Relaxed structures from a DFT study of interstitial H in amorphous InGaZnO4 (cooled at 270 K/ps)

They can include metastable forms and reference structures, such as a clean host or a free molecule. Learned potentials proposed many of the starting structures, and made any amorphous part.

A periodic cell (Ga24HIn24O96Zn24, charge -1), relaxed in HSE06:
169
Lattice="13.0612 0 0 0 13.0612 0 0 0 13.0612" pbc="T T T"
In 2.168 12.238 0.042
Ga 1.272 2.601 0.243
O 2.169 4.286 0.187
O 9.542 6.035 0.302
O 10.68 13.014 0.397
Ga 6.557 3.948 0.535
In 7.596 7.04 0.536
O 10.73 10.07 0.547
O 12.557 1.893 0.573
O 3.503 10.82 0.654
Ga 11.763 11.548 0.684
O 8.512 8.89 0.863
In 11.464 6.102 1.06
O 5.761 8.44 1.116
O 7.752 12.094 1.242
O 5.154 4.06 1.7
In 6.925 10.192 1.68
O 7.888 3.848 1.813
Ga 11.526 0.996 1.906
O 11.815 7.918 1.865
In 5.672 0.012 1.953
O 1.709 2.691 2.126
O 2.092 12.684 2.065
In 3.174 4.384 2.178
O 11.417 4.433 2.205
In 10.023 9.085 2.316
O 12.101 12.262 2.402
Zn 9.647 3.6 2.538
O 3.397 8.35 2.455
O 4.322 1.427 2.625
O 9.835 1.549 2.584
O 6.934 6.669 2.583
O 5.349 11.162 2.634
Zn 8.604 13.051 2.648
Ga 5.146 7.586 2.719
O 1.105 10.114 2.664
In 3.347 10.443 2.704
Ga 2.549 1.222 2.819
O 1.441 5.391 2.787
Zn 6.609 4.801 2.981
Ga 12.947 8.826 3.002
In 0.098 3.8 3.138
O 8.236 10.019 3.339
O 4.26 6.069 3.422
O 6.928 0.667 3.501
O 12.332 1.818 3.468
In 0.838 11.955 3.584
In 2.351 7.003 3.859
O 9.502 7.735 3.935
O 11.469 9.704 3.851
Zn 7.643 7.992 4.002
O 5.812 8.58 4.139
Zn 4.905 2.509 4.155
O 0.504 7.729 4.285
O 1.718 0.828 4.43
O 3.317 3.627 4.354
O 9.41 12.502 4.391
Zn 11.064 11.539 4.49
O 9.675 3.617 4.645
O 2.854 11.353 4.567
O 6.214 3.997 4.686
In 9.79 1.478 4.76
Ga 13.043 1.473 5.215
Ga 10.456 8.647 5.197
O 12.649 12.493 5.2
Ga 6.569 0.591 5.307
O 0.084 3.556 5.257
In 8.073 10.851 5.254
In 4.621 5.262 5.395
O 4.819 1.105 5.539
Zn 7.946 3.733 5.591
O 3.272 8.313 5.63
O 2.494 5.84 5.745
O 7.98 1.694 5.927
Zn 11.229 3.818 5.916
Ga 5.369 8.639 5.935
H 1.192 9.702 5.875
O 9.965 10.288 5.917
Ga 2.787 10.156 6.023
In 3.016 0.196 6.065
In 2.068 3.78 6.098
Zn 0.018 8.282 6.071
O 11.322 1.718 6.183
O 11.329 7.47 6.198
O 6.824 12.109 6.248
O 7.296 9.092 6.305
O 5.511 6.848 6.479
O 1.55 1.7 6.749
O 4.575 10.166 6.699
Zn 0.015 11.682 6.918
Ga 2.597 7.201 6.993
O 4.145 4.099 7.128
O 1.962 11.658 7.093
O 12.295 9.906 7.344
O 7.749 4.47 7.352
O 10.713 4.695 7.564
O 0.926 7.532 7.611
Zn 5.558 11.514 7.672
Zn 10.813 6.707 7.837
Zn 10.572 10.831 7.795
Zn 7.966 1.373 7.911
Zn 5.981 3.899 7.85
Ga 7.997 8.748 7.989
O 1.412 4.132 8.147
O 4.041 12.901 8.052
O 11.827 12.401 8.232
In 10.972 1.243 8.305
O 6.232 2.045 8.288
Zn 5.539 6.761 8.424
O 9.047 7.293 8.368
O 9.164 13.047 8.449
Ga 9.13 4.356 8.543
O 3.525 6.788 8.525
Ga 1.257 2.168 8.561
O 8.979 10.158 8.633
O 12.509 2.573 8.746
Zn 12.527 4.506 8.727
Ga 4.679 1.377 8.842
In 0.503 9.226 8.762
O 9.341 2.551 8.942
O 6.472 8.365 9.043
In 3.265 4.675 9.086
O 2.564 9.509 9.071
In 2.455 11.693 9.159
O 3.195 2.486 9.342
O 5.437 5.028 9.43
O 11.798 6.123 9.493
O 6.241 11.557 9.496
O 1.384 0.562 9.553
In 8.279 11.744 9.788
Zn 12.699 12.722 10.032
O 0.566 11.011 10.102
O 8.636 5.099 10.238
Zn 8.953 7.112 10.278
In 2.865 7.765 10.309
O 4.997 0.94 10.614
O 2.163 5.749 10.628
O 11.389 0.916 10.713
O 0.041 8.499 10.658
Zn 9.423 1.739 10.764
Zn 6.665 4.801 10.842
Zn 2.845 1.185 10.875
Ga 6.244 8.688 10.853
Ga 11.975 7.117 10.999
O 3.108 12.04 11.124
O 8.042 0.484 11.293
O 4.693 7.772 11.302
In 5.158 11.902 11.291
O 10.401 7.979 11.355
O 9.019 10.918 11.544
O 0.378 3.289 11.628
O 7.817 8.056 11.564
Ga 0.796 9.907 11.618
Ga 6.421 1.308 11.758
Ga 11.89 2.255 11.911
Ga 1.123 5.014 11.931
O 6.726 3.046 11.999
O 10.234 3.038 11.953
Zn 9.426 4.707 12.037
O 2.249 8.871 12.025
O 5.807 10.11 11.975
Ga 9.463 9.306 12.276
O 12.677 6.063 12.38
O 6.701 5.512 12.624
O 2.246 1.198 12.657
O 0.306 11.224 12.826
Zn 8.955 12.419 12.79
O 5.612 0.171 12.955
In 4.134 9.028 12.956

A periodic cell (Ga24HIn24O96Zn24, charge +1), relaxed in r2SCAN:
169
Lattice="13.0612 0 0 0 13.0612 0 0 0 13.0612" pbc="T T T"
In 2.146 12.319 0.018
Ga 1.283 2.634 0.234
O 2.16 4.322 0.19
O 9.539 6.041 0.325
O 10.662 13.053 0.34
O 12.594 1.866 0.536
Ga 6.524 3.968 0.521
In 7.591 7.023 0.55
O 10.709 10.101 0.481
Ga 11.738 11.58 0.606
O 8.49 8.896 0.835
O 2.975 10.455 0.789
H 2.133 9.979 0.911
In 11.479 6.139 1.093
O 5.696 8.378 1.136
O 7.733 12.161 1.19
In 6.903 10.217 1.495
O 5.149 4.113 1.715
O 7.871 3.857 1.794
O 11.856 7.996 1.818
In 5.728 0.091 1.923
Ga 11.517 1.027 1.866
O 1.717 2.693 2.118
O 2.252 12.684 2.051
In 3.16 4.422 2.188
O 11.406 4.42 2.181
In 10.027 9.155 2.269
O 5.218 11.174 2.266
O 12.134 12.295 2.307
O 9.823 1.568 2.538
Zn 9.633 3.624 2.503
O 6.919 6.68 2.62
O 3.36 8.336 2.587
Zn 8.646 13.029 2.612
O 4.395 1.494 2.657
Ga 2.621 1.266 2.814
O 1.401 5.411 2.803
Ga 5.123 7.562 2.771
O 1.152 10.121 2.817
In 3.421 10.387 2.935
Zn 6.625 4.797 2.997
In 0.082 3.791 3.136
Ga 12.917 8.861 3.05
O 8.16 10.071 3.266
O 6.964 0.553 3.537
O 12.322 1.8 3.466
O 4.224 6.07 3.473
In 0.82 12.056 3.485
O 11.444 9.751 3.84
In 2.267 7.011 3.918
O 9.506 7.788 3.855
Zn 7.648 8.082 3.886
Zn 4.919 2.554 4.209
O 5.775 8.648 4.163
O 0.38 7.711 4.333
O 9.46 12.51 4.348
O 1.74 0.82 4.39
O 3.292 3.623 4.363
O 9.69 3.641 4.625
Zn 11.097 11.546 4.557
In 9.81 1.499 4.723
O 6.227 4.011 4.71
O 3 11.381 4.719
Ga 13.046 1.483 5.228
Ga 10.411 8.659 5.182
In 8.112 10.925 5.19
O 12.686 12.514 5.177
Ga 6.577 0.614 5.335
O 0.083 3.545 5.267
In 4.621 5.277 5.42
O 4.835 1.148 5.591
Zn 7.977 3.756 5.594
O 2.724 8.509 5.75
O 2.494 5.884 5.777
O 8 1.71 5.915
Zn 11.224 3.818 5.922
O 9.99 10.33 5.907
In 3.027 0.192 6.041
Ga 5.679 8.636 6.005
In 2.063 3.787 6.101
Zn 12.958 8.08 6.119
O 11.326 1.709 6.187
O 11.158 7.431 6.229
Ga 3.035 10.229 6.201
O 7.499 9.067 6.284
O 6.826 12.104 6.257
O 5.468 6.888 6.504
O 1.531 1.634 6.745
O 4.769 10.044 6.792
Zn 0.054 11.716 6.878
O 4.152 4.084 7.127
Ga 2.48 7.218 7.061
O 12.432 9.876 7.116
O 1.977 11.51 7.107
O 7.758 4.47 7.36
O 10.729 4.647 7.586
O 0.785 7.438 7.706
Zn 10.628 10.844 7.731
Zn 5.654 11.507 7.719
Zn 5.995 3.904 7.847
Zn 7.987 1.375 7.891
Zn 10.808 6.65 7.899
Ga 8.109 8.723 8.025
O 4.057 12.822 8.034
O 1.406 4.109 8.138
O 11.873 12.349 8.219
In 10.976 1.217 8.298
O 6.248 2.035 8.272
O 9.185 13.003 8.338
O 9.034 7.203 8.42
O 3.513 6.788 8.507
Zn 5.533 6.798 8.467
Ga 1.27 2.138 8.56
Ga 9.133 4.341 8.563
In 0.449 9.245 8.733
O 9.119 10.111 8.67
Ga 4.68 1.354 8.764
O 12.529 2.526 8.773
Zn 12.526 4.463 8.752
O 9.333 2.522 8.947
O 6.506 8.416 8.995
O 2.543 9.488 9.014
In 3.269 4.67 9.077
In 2.475 11.662 9.217
O 3.203 2.464 9.287
O 5.441 5.045 9.418
O 11.77 6.053 9.537
O 6.297 11.421 9.538
O 1.435 0.522 9.582
In 8.355 11.743 9.75
Zn 12.709 12.717 10.039
O 0.556 11 10.098
O 8.639 5.055 10.276
Zn 8.938 7.056 10.328
In 2.822 7.747 10.271
O 4.97 0.899 10.55
O 2.157 5.735 10.61
O 0.013 8.492 10.631
O 11.382 0.884 10.69
Zn 9.398 1.776 10.778
Zn 6.673 4.817 10.828
Ga 6.271 8.769 10.809
Zn 2.89 1.265 10.862
Ga 11.96 7.097 11.008
O 8.014 0.498 11.233
O 4.713 7.828 11.184
O 3.14 11.888 11.232
In 5.217 11.903 11.284
O 10.388 7.962 11.356
O 7.808 8.09 11.548
O 0.404 3.279 11.59
Ga 0.779 9.878 11.602
O 8.954 10.931 11.554
Ga 6.392 1.336 11.706
Ga 11.914 2.24 11.871
Ga 1.108 5.023 11.919
O 10.257 3.028 11.957
O 6.691 3.068 11.974
O 2.22 8.795 12.018
Zn 9.467 4.702 12.073
O 5.801 10.117 12.116
Ga 9.438 9.303 12.233
O 12.678 6.069 12.394
O 2.313 1.257 12.639
O 6.656 5.539 12.609
Zn 8.941 12.475 12.745
O 0.333 11.193 12.844
O 5.563 0.215 12.921
In 4.147 8.921 12.914

A periodic cell (Ga24HIn24O96Zn24, charge +1), relaxed in HSE06:
169
Lattice="13.0612 0 0 0 13.0612 0 0 0 13.0612" pbc="T T T"
In 2.132 12.319 0.007
Ga 1.276 2.639 0.232
O 2.146 4.328 0.2
O 9.551 6.039 0.326
O 10.653 13.042 0.352
O 12.584 1.876 0.541
Ga 6.52 3.973 0.53
O 10.703 10.096 0.493
In 7.611 7.021 0.55
Ga 11.732 11.576 0.606
O 2.977 10.46 0.785
O 8.484 8.898 0.852
H 2.136 9.99 0.905
In 11.483 6.139 1.085
O 5.678 8.427 1.15
O 7.73 12.13 1.216
In 6.913 10.208 1.59
O 5.132 4.122 1.705
O 7.864 3.864 1.802
O 11.863 7.984 1.826
In 5.716 0.08 1.915
Ga 11.518 1.026 1.866
O 2.236 12.69 2.032
O 1.723 2.7 2.113
In 3.155 4.426 2.188
O 11.417 4.442 2.195
In 10.038 9.133 2.265
O 5.213 11.178 2.292
O 12.136 12.298 2.3
Zn 9.634 3.628 2.52
O 4.389 1.485 2.641
O 9.837 1.568 2.56
O 6.91 6.691 2.596
O 3.358 8.353 2.637
Zn 8.636 13.046 2.621
Ga 2.618 1.264 2.799
O 1.414 5.406 2.82
Ga 5.118 7.581 2.777
O 1.144 10.14 2.806
In 3.408 10.398 2.931
Zn 6.6 4.807 2.987
Ga 12.923 8.868 3.045
In 0.088 3.793 3.131
O 8.185 10.053 3.302
O 6.948 0.57 3.515
O 12.35 1.803 3.45
O 4.229 6.08 3.473
In 0.813 12.068 3.466
O 11.44 9.748 3.826
In 2.271 7.007 3.926
O 9.523 7.775 3.85
Zn 7.663 8.046 3.888
Zn 4.904 2.549 4.205
O 5.805 8.635 4.17
O 0.404 7.741 4.333
O 1.748 0.806 4.376
O 3.292 3.632 4.366
O 9.454 12.511 4.36
Zn 11.095 11.547 4.547
O 9.68 3.628 4.635
In 9.797 1.494 4.736
O 6.215 4.023 4.704
O 3.009 11.376 4.719
Ga 13.052 1.484 5.211
Ga 10.423 8.656 5.168
In 8.134 10.91 5.213
O 12.695 12.505 5.165
Ga 6.575 0.6 5.314
O 0.089 3.544 5.255
In 4.615 5.28 5.415
O 4.831 1.123 5.566
Zn 7.959 3.748 5.596
O 2.495 5.89 5.776
O 2.724 8.512 5.771
O 7.989 1.697 5.907
Zn 11.222 3.812 5.919
O 10.008 10.321 5.903
In 3.026 0.187 6.03
Ga 5.691 8.637 6.007
In 2.062 3.796 6.091
Zn 12.97 8.077 6.126
O 11.327 1.702 6.169
O 11.169 7.445 6.227
Ga 3.048 10.229 6.195
O 6.83 12.092 6.226
O 7.505 9.065 6.302
O 5.454 6.893 6.498
O 1.539 1.635 6.72
O 4.777 10.041 6.789
Zn 0.061 11.713 6.874
O 4.147 4.103 7.119
Ga 2.491 7.216 7.066
O 1.988 11.501 7.107
O 12.447 9.875 7.151
O 7.755 4.455 7.367
O 10.725 4.649 7.586
O 0.801 7.444 7.709
Zn 10.653 10.809 7.74
Zn 5.654 11.522 7.7
Zn 7.986 1.387 7.893
Zn 5.985 3.891 7.857
Zn 10.799 6.648 7.891
Ga 8.106 8.728 8.041
O 4.046 12.827 8.03
O 1.413 4.102 8.123
O 11.869 12.359 8.205
In 10.979 1.218 8.284
O 6.231 2.021 8.259
O 9.041 7.22 8.433
O 9.185 13.028 8.378
Ga 1.277 2.134 8.533
O 3.506 6.783 8.518
Zn 5.524 6.786 8.457
Ga 9.13 4.338 8.565
O 12.536 2.517 8.744
Zn 12.525 4.458 8.749
In 0.479 9.235 8.742
O 9.11 10.126 8.662
Ga 4.674 1.347 8.775
O 9.349 2.526 8.939
O 6.506 8.401 9.01
In 3.264 4.665 9.069
O 2.551 9.485 9.054
In 2.47 11.662 9.212
O 3.201 2.466 9.278
O 5.429 5.036 9.42
O 11.774 6.059 9.539
O 6.311 11.502 9.514
O 1.442 0.522 9.555
In 8.359 11.746 9.755
Zn 12.716 12.729 10.014
O 0.565 11.004 10.092
O 8.631 5.054 10.273
Zn 8.944 7.053 10.338
In 2.837 7.729 10.289
O 4.967 0.914 10.562
O 2.158 5.726 10.611
O 13.059 8.509 10.632
O 11.398 0.898 10.693
Zn 9.421 1.756 10.766
Zn 6.655 4.806 10.84
Ga 6.256 8.718 10.82
Zn 2.883 1.257 10.855
Ga 11.959 7.106 11.005
O 4.707 7.772 11.219
O 3.136 11.917 11.222
O 8.018 0.508 11.255
In 5.212 11.913 11.253
O 10.386 7.963 11.37
O 8.959 10.927 11.548
O 0.387 3.296 11.607
O 7.806 8.084 11.564
Ga 0.785 9.883 11.59
Ga 6.394 1.33 11.716
Ga 11.906 2.249 11.882
Ga 1.107 5.031 11.925
O 10.25 3.024 11.959
O 6.654 3.064 11.993
O 2.229 8.807 12.009
O 5.744 10.103 12.023
Zn 9.453 4.694 12.072
Ga 9.431 9.304 12.242
O 12.681 6.084 12.394
O 2.278 1.251 12.626
O 6.685 5.536 12.62
O 0.328 11.193 12.834
Zn 8.924 12.458 12.757
O 5.582 0.185 12.915
In 4.154 8.941 12.897

A periodic cell (Ga24HIn24O96Zn24, charge +1), relaxed in r2SCAN:
169
Lattice="13.0612 0 0 0 13.0612 0 0 0 13.0612" pbc="T T T"
In 2.192 12.214 0.028
Ga 1.288 2.576 0.243
O 2.159 4.275 0.21
O 9.542 6.044 0.294
O 10.659 13.046 0.35
Ga 6.5 3.996 0.527
In 7.603 7.029 0.506
O 10.701 10.092 0.489
O 12.58 1.866 0.557
Ga 11.736 11.572 0.623
O 3.492 10.761 0.669
O 8.462 8.906 0.823
In 11.47 6.123 1.1
O 5.625 8.434 1.158
O 7.746 12.144 1.201
In 6.888 10.228 1.573
O 7.878 3.882 1.77
O 5.146 4.14 1.753
O 11.854 7.982 1.809
H 2.642 8.403 1.826
In 5.741 0.105 1.931
Ga 11.502 1.017 1.874
O 1.7 2.671 2.138
O 2.223 12.636 2.098
In 3.139 4.403 2.194
O 11.393 4.416 2.196
In 10.013 9.13 2.258
O 12.093 12.284 2.34
O 9.818 1.579 2.542
Zn 9.624 3.618 2.512
Zn 8.629 0.004 2.605
O 4.359 1.494 2.625
O 6.92 6.676 2.584
O 3.217 8.43 2.606
O 5.387 11.241 2.629
Ga 5.164 7.526 2.736
In 3.384 10.656 2.743
Ga 2.596 1.235 2.826
O 1.378 5.404 2.815
O 1.127 10.143 2.754
Zn 6.671 4.79 3.007
Ga 12.907 8.886 3.024
In 0.063 3.764 3.142
O 8.181 10.029 3.288
O 6.977 0.719 3.506
O 12.301 1.786 3.484
O 4.145 6.156 3.466
In 0.773 12.034 3.527
O 9.504 7.747 3.839
O 11.425 9.747 3.826
Zn 7.645 8.067 3.909
In 2.192 6.939 4.034
O 5.741 8.592 4.143
Zn 4.922 2.555 4.166
O 0.352 7.756 4.339
O 9.423 12.512 4.346
O 1.715 0.824 4.41
O 3.312 3.665 4.37
Zn 11.062 11.545 4.537
O 9.679 3.641 4.633
In 9.795 1.498 4.733
O 6.221 4.031 4.708
O 2.925 11.379 4.671
Ga 13.032 1.476 5.245
Ga 10.403 8.641 5.16
In 8.098 10.915 5.191
O 12.648 12.504 5.206
Ga 6.573 0.629 5.307
O 0.086 3.536 5.276
In 4.604 5.267 5.422
O 4.818 1.141 5.54
Zn 7.968 3.752 5.61
O 2.473 5.852 5.847
O 2.722 8.461 5.755
O 7.991 1.713 5.927
Zn 11.219 3.809 5.928
O 9.979 10.311 5.895
In 3.022 0.181 6.04
Ga 5.647 8.62 5.987
In 2.068 3.748 6.133
Zn 12.938 8.114 6.135
Ga 3.019 10.209 6.116
O 11.313 1.706 6.197
O 11.152 7.419 6.213
O 7.483 9.027 6.234
O 6.806 12.11 6.22
O 5.425 6.88 6.511
O 4.748 10.05 6.74
O 1.527 1.626 6.763
Zn 0.047 11.699 6.898
O 4.141 4.068 7.141
Ga 2.468 7.215 7.117
O 1.974 11.467 7.084
O 12.419 9.861 7.15
O 7.749 4.471 7.371
O 10.726 4.636 7.592
O 0.756 7.43 7.711
Zn 10.616 10.828 7.725
Zn 5.632 11.514 7.686
Zn 7.973 1.367 7.899
Zn 5.987 3.896 7.858
Zn 10.829 6.635 7.887
Ga 8.115 8.695 7.976
O 4.042 12.826 8.012
O 6.225 2.021 8.243
O 1.401 4.089 8.169
O 11.859 12.325 8.233
In 10.971 1.197 8.308
O 9.177 12.997 8.331
O 9.053 7.192 8.398
Zn 5.504 6.792 8.481
Ga 1.26 2.113 8.587
Ga 9.129 4.331 8.567
O 3.492 6.769 8.557
O 9.088 10.1 8.633
Ga 4.668 1.344 8.78
O 12.517 2.511 8.783
Zn 12.521 4.444 8.763
In 0.432 9.22 8.773
O 6.517 8.403 8.944
O 9.325 2.513 8.953
O 2.526 9.444 9.038
In 3.264 4.642 9.106
In 2.462 11.619 9.186
O 3.182 2.429 9.321
O 5.435 5.035 9.429
O 11.765 6.038 9.546
O 6.286 11.439 9.499
O 1.402 0.477 9.561
In 8.341 11.73 9.735
O 0.544 10.953 10.134
Zn 12.698 12.672 10.06
O 8.643 5.058 10.278
Zn 8.985 7.055 10.305
In 2.795 7.731 10.334
O 5.005 0.914 10.559
O 11.379 0.859 10.699
O 2.167 5.71 10.655
O 0.103 8.414 10.677
Ga 6.327 8.792 10.748
Zn 9.408 1.754 10.781
Zn 6.68 4.828 10.835
Zn 2.873 1.157 10.872
Ga 11.976 7.07 11.023
O 4.734 7.912 11.135
O 3.163 11.951 11.139
O 8.019 0.49 11.24
O 10.422 7.98 11.342
In 5.234 11.923 11.285
O 7.839 8.076 11.516
O 9.023 10.938 11.517
O 0.418 3.233 11.595
Ga 6.413 1.352 11.72
Ga 0.784 9.848 11.664
Ga 11.918 2.21 11.88
Ga 1.104 4.976 11.938
O 10.268 3.013 11.954
O 6.706 3.088 11.991
O 5.969 10.158 12.04
Zn 9.489 4.686 12.06
O 2.244 8.809 12.11
Ga 9.444 9.307 12.224
O 12.671 6.021 12.407
O 6.589 5.569 12.613
O 2.284 1.174 12.66
Zn 8.941 12.451 12.742
In 4.223 9.107 12.797
O 5.59 0.231 12.934
O 0.32 11.195 12.853

A periodic cell (Ga24HIn24O96Zn24, charge +1), relaxed in HSE06:
169
Lattice="13.0612 0 0 0 13.0612 0 0 0 13.0612" pbc="T T T"
In 2.183 12.216 0.019
Ga 1.285 2.581 0.24
O 2.15 4.281 0.216
O 9.557 6.027 0.304
O 10.652 13.035 0.358
Ga 6.496 3.997 0.537
In 7.637 7.014 0.514
O 10.693 10.09 0.503
O 12.576 1.874 0.559
Ga 11.733 11.568 0.62
O 3.435 10.739 0.67
O 8.458 8.899 0.843
In 11.48 6.124 1.094
O 5.604 8.482 1.178
O 7.745 12.114 1.225
In 6.894 10.217 1.645
O 5.129 4.152 1.745
O 7.87 3.886 1.781
O 11.856 7.972 1.824
In 5.732 0.096 1.921
Ga 11.504 1.015 1.871
H 2.646 8.419 1.851
O 1.71 2.676 2.132
O 2.215 12.641 2.085
In 3.135 4.406 2.191
O 11.407 4.435 2.208
In 10.019 9.115 2.259
O 12.097 12.288 2.329
Zn 9.628 3.62 2.524
Zn 8.625 0.01 2.613
O 4.358 1.486 2.615
O 9.832 1.576 2.562
O 6.912 6.689 2.567
O 3.207 8.444 2.635
O 5.358 11.245 2.606
Ga 5.163 7.547 2.741
In 3.363 10.665 2.738
Ga 2.596 1.234 2.814
O 1.39 5.398 2.826
O 1.113 10.157 2.767
Zn 6.647 4.801 2.998
Ga 12.906 8.89 3.03
In 0.07 3.765 3.136
O 8.195 10.017 3.319
O 6.964 0.711 3.489
O 12.329 1.789 3.465
O 4.147 6.174 3.468
In 0.767 12.05 3.509
O 9.515 7.741 3.839
O 11.416 9.743 3.819
Zn 7.657 8.043 3.911
In 2.193 6.936 4.035
Zn 4.906 2.553 4.168
O 5.764 8.589 4.15
O 0.372 7.774 4.342
O 1.722 0.815 4.398
O 3.31 3.676 4.371
O 9.422 12.513 4.358
Zn 11.063 11.544 4.538
O 9.67 3.628 4.64
In 9.782 1.494 4.741
O 6.21 4.045 4.705
O 2.942 11.381 4.671
Ga 13.036 1.48 5.226
Ga 10.408 8.64 5.153
In 8.119 10.905 5.211
O 12.659 12.499 5.194
Ga 6.57 0.615 5.287
O 0.092 3.535 5.263
In 4.598 5.273 5.416
O 4.817 1.121 5.522
Zn 7.952 3.745 5.61
O 2.474 5.859 5.842
O 2.725 8.466 5.766
O 7.981 1.701 5.917
Zn 11.216 3.804 5.924
O 9.992 10.304 5.897
In 3.022 0.179 6.03
Ga 5.658 8.623 5.989
In 2.067 3.758 6.124
Zn 12.946 8.11 6.146
Ga 3.032 10.212 6.109
O 11.314 1.701 6.178
O 11.159 7.435 6.217
O 6.811 12.1 6.192
O 7.486 9.031 6.258
O 5.419 6.885 6.501
O 1.542 1.633 6.739
O 4.754 10.049 6.739
Zn 0.056 11.698 6.893
O 4.137 4.087 7.131
Ga 2.48 7.216 7.115
O 1.986 11.462 7.084
O 12.436 9.862 7.18
O 7.747 4.456 7.377
O 10.723 4.638 7.591
O 0.776 7.44 7.715
Zn 10.64 10.798 7.737
Zn 5.633 11.531 7.667
Zn 7.975 1.375 7.899
Zn 5.978 3.882 7.867
Zn 10.812 6.631 7.883
Ga 8.107 8.703 7.998
O 4.034 12.834 8.006
O 6.215 2.009 8.236
O 1.409 4.086 8.154
O 11.859 12.336 8.219
In 10.976 1.198 8.293
O 9.053 7.209 8.413
O 9.181 13.018 8.37
Zn 5.502 6.778 8.465
Ga 1.27 2.112 8.561
Ga 9.127 4.325 8.568
O 3.491 6.764 8.558
O 9.084 10.113 8.633
Ga 4.665 1.338 8.788
O 12.526 2.502 8.752
Zn 12.52 4.441 8.759
In 0.463 9.216 8.78
O 9.342 2.514 8.944
O 6.514 8.389 8.968
In 3.26 4.64 9.095
O 2.54 9.442 9.067
In 2.464 11.62 9.182
O 3.184 2.436 9.31
O 5.426 5.027 9.43
O 1.416 0.482 9.537
O 11.768 6.043 9.549
O 6.303 11.528 9.472
In 8.347 11.732 9.741
Zn 12.712 12.685 10.034
O 0.564 10.962 10.122
O 8.635 5.052 10.276
Zn 8.985 7.05 10.317
In 2.821 7.717 10.34
O 5.001 0.93 10.569
O 2.17 5.705 10.65
O 11.4 0.872 10.699
O 0.055 8.452 10.674
Zn 9.434 1.733 10.768
Zn 6.662 4.815 10.847
Ga 6.306 8.732 10.772
Zn 2.867 1.158 10.865
Ga 11.972 7.079 11.021
O 3.165 11.965 11.129
O 4.726 7.852 11.186
In 5.232 11.933 11.249
O 8.025 0.5 11.26
O 10.411 7.967 11.369
O 7.834 8.064 11.539
O 9.011 10.927 11.518
O 0.408 3.251 11.611
Ga 0.789 9.856 11.649
Ga 6.417 1.346 11.728
Ga 11.916 2.218 11.888
Ga 1.108 4.985 11.942
O 10.267 3.007 11.953
O 6.668 3.083 12.01
O 5.904 10.144 11.96
Zn 9.481 4.675 12.054
O 2.244 8.81 12.08
Ga 9.438 9.305 12.236
O 12.678 6.038 12.407
O 2.258 1.169 12.649
O 6.619 5.564 12.626
In 4.213 9.118 12.794
O 0.315 11.197 12.839
Zn 8.926 12.436 12.754
O 5.612 0.202 12.926
